Relaxed structures: Fm-3m ZrO2(111) on R-3 SbI3(0001)

4 cells of ZrO2(111) on 1 of SbI3(0001), with [1-10] along [1-210]; the film is strained by +3.4% and +3.4% in the plane and −3.3% along its normal. The learned potential PET-MAD placed the film on the substrate, for up to three pairs of terminations. DFT then relaxed up to 6 Å on each side of the interface, with the rest of the substrate held and the rest of the film rigid, and the same atoms of each slab alone.

The interface (18 I, 56 O, 6 Sb and 28 Zr atoms), relaxed in r2SCAN+rVV10:
108
Lattice="7.4315 0 0 -3.7157 6.4359 0 0 0 51.84" pbc="T T F"
I 1.218 2.159 6.759
I -2.451 4.308 6.758
I 1.245 6.409 6.759
Sb 0.005 0.001 8.54
Sb 0.004 4.295 8.501
I -1.205 2.13 10.285
I 2.479 4.321 10.283
I -1.262 6.42 10.289
I 4.919 0.023 13.624
I 1.276 2.164 13.624
I 4.952 4.249 13.624
Sb 3.716 2.145 15.367
Sb 0 4.291 15.427
I -1.237 2.187 17.17
I 2.44 4.271 17.17
I -1.203 6.413 17.17
I 1.287 6.37 20.449
I 1.152 2.129 20.513
I -2.456 4.349 20.477
Sb 3.712 6.406 22.083
Sb 3.733 2.144 22.395
I 2.507 0.007 23.951
I 6.068 2.053 24.147
I 2.575 4.183 24.105
O 1.139 5.533 26.31
O 0.434 2.258 26.626
O 3.48 2.003 26.829
O -1.925 5.21 26.764
Zr 1.738 0.854 27.244
Zr 5.229 0.748 27.423
Zr 0.024 4.156 27.388
Zr 3.876 4.049 27.504
O 3.398 6.197 27.919
O 5.589 2.916 27.969
O 1.912 3.758 28.25
O -0.111 6.309 28.284
O 1.524 1.139 29.229
O 5.552 0.951 29.598
O -0.184 4.086 29.582
O 3.984 4.199 29.57
Zr 5.578 2.956 30.181
Zr 1.759 3.066 30.214
Zr 3.726 6.327 30.157
Zr 0.024 6.227 30.316
O 3.554 1.958 30.85
O 1.819 5.2 30.863
O -1.865 5.526 30.939
O 0.011 1.997 30.961
O 1.82 3.111 32.382
O 5.536 3.111 32.382
O -0.038 6.329 32.382
O 3.678 6.329 32.382
Zr -0.038 2.039 33.064
Zr 3.678 2.039 33.064
Zr -1.896 5.257 33.064
Zr 1.82 5.257 33.064
O 1.82 0.966 33.747
O 5.536 0.966 33.747
O -0.038 4.184 33.747
O 3.678 4.184 33.747
O -0.038 2.039 35.219
O 3.678 2.039 35.219
O -1.896 5.257 35.219
O 1.82 5.257 35.219
Zr 1.82 0.967 35.901
Zr 5.536 0.967 35.901
Zr -0.038 4.185 35.901
Zr 3.678 4.185 35.901
O 1.82 3.111 36.584
O 5.536 3.111 36.584
O -0.038 6.329 36.584
O 3.678 6.329 36.584
O 1.82 0.966 38.055
O 5.536 0.966 38.055
O -0.038 4.184 38.055
O 3.678 4.184 38.055
Zr 1.82 3.112 38.738
Zr 5.536 3.112 38.738
Zr -0.038 6.33 38.738
Zr 3.678 6.33 38.738
O -0.038 2.038 39.421
O 3.678 2.038 39.421
O -1.896 5.256 39.421
O 1.82 5.256 39.421
O 1.821 3.109 40.898
O 5.536 3.109 40.898
O -0.037 6.327 40.898
O 3.679 6.327 40.898
Zr -0.049 2.039 41.576
Zr 3.667 2.039 41.576
Zr -1.907 5.257 41.576
Zr 1.809 5.257 41.576
O 1.821 0.964 42.272
O 5.537 0.964 42.272
O -0.036 4.182 42.272
O 3.679 4.182 42.272
O -0.037 2.038 43.672
O 3.679 2.038 43.672
O -1.895 5.256 43.672
O 1.821 5.256 43.672
Zr 1.815 0.955 44.359
Zr 5.531 0.955 44.359
Zr -0.043 4.173 44.359
Zr 3.673 4.173 44.359
O 1.822 3.112 45.079
O 5.538 3.112 45.079
O -0.036 6.33 45.079
O 3.68 6.33 45.079

The strained slab of Fm-3m ZrO2(111) alone (56 O and 28 Zr atoms), relaxed in r2SCAN+rVV10:
84
Lattice="7.4315 0 0 -3.7157 6.4359 0 0 0 32" pbc="T T F"
O 2.305 5.614 6.643
O 3.63 1.647 6.937
O 0.023 2.069 7.019
O -1.856 5.432 7.064
Zr 1.8 1.065 7.563
Zr 5.471 0.896 7.655
Zr 3.635 4.533 7.732
Zr -0.223 4.069 7.819
O 5.41 3.156 8.271
O 1.831 3.435 8.308
O 0.373 5.984 8.502
O 3.662 6.381 8.563
O 2.053 1.11 9.57
O 5.502 1.122 9.85
O -0.171 3.983 9.895
O 3.699 4.165 9.894
Zr 1.813 3.085 10.47
Zr 5.423 3.113 10.483
Zr -0.047 6.39 10.515
Zr 3.604 6.335 10.609
O 0.12 1.914 11.226
O 1.797 5.293 11.153
O -1.907 5.417 11.173
O 3.616 2.013 11.257
O 1.819 3.118 12.682
O 5.535 3.118 12.682
O -0.039 6.335 12.682
O 3.677 6.335 12.682
Zr -0.038 2.046 13.365
Zr 3.677 2.046 13.365
Zr -1.896 5.263 13.365
Zr 1.819 5.263 13.365
O 1.82 0.972 14.048
O 5.535 0.972 14.048
O -0.038 4.19 14.048
O 3.677 4.19 14.048
O -0.039 2.045 15.519
O 3.677 2.045 15.519
O -1.897 5.263 15.519
O 1.819 5.263 15.519
Zr 1.819 0.973 16.202
Zr 5.535 0.973 16.202
Zr -0.038 4.191 16.202
Zr 3.677 4.191 16.202
O 1.82 3.117 16.885
O 5.535 3.117 16.885
O -0.038 6.335 16.885
O 3.677 6.335 16.885
O 1.819 0.972 18.356
O 5.535 0.972 18.356
O -0.039 4.19 18.356
O 3.677 4.19 18.356
Zr 1.819 3.118 19.038
Zr 5.535 3.118 19.038
Zr -0.038 6.336 19.038
Zr 3.677 6.336 19.038
O -0.038 2.045 19.721
O 3.677 2.045 19.721
O -1.896 5.263 19.721
O 1.819 5.263 19.721
O 1.82 3.115 21.198
O 5.536 3.115 21.198
O -0.038 6.333 21.198
O 3.678 6.333 21.198
Zr -0.05 2.045 21.877
Zr 3.666 2.045 21.877
Zr -1.907 5.263 21.877
Zr 1.808 5.263 21.877
O 1.821 0.97 22.573
O 5.536 0.97 22.573
O -0.037 4.188 22.573
O 3.679 4.188 22.573
O -0.038 2.044 23.973
O 3.678 2.044 23.973
O -1.895 5.262 23.973
O 1.82 5.262 23.973
Zr 1.814 0.961 24.66
Zr 5.53 0.961 24.66
Zr -0.044 4.179 24.66
Zr 3.672 4.179 24.66
O 1.821 3.118 25.38
O 5.537 3.118 25.38
O -0.036 6.336 25.38
O 3.679 6.336 25.38
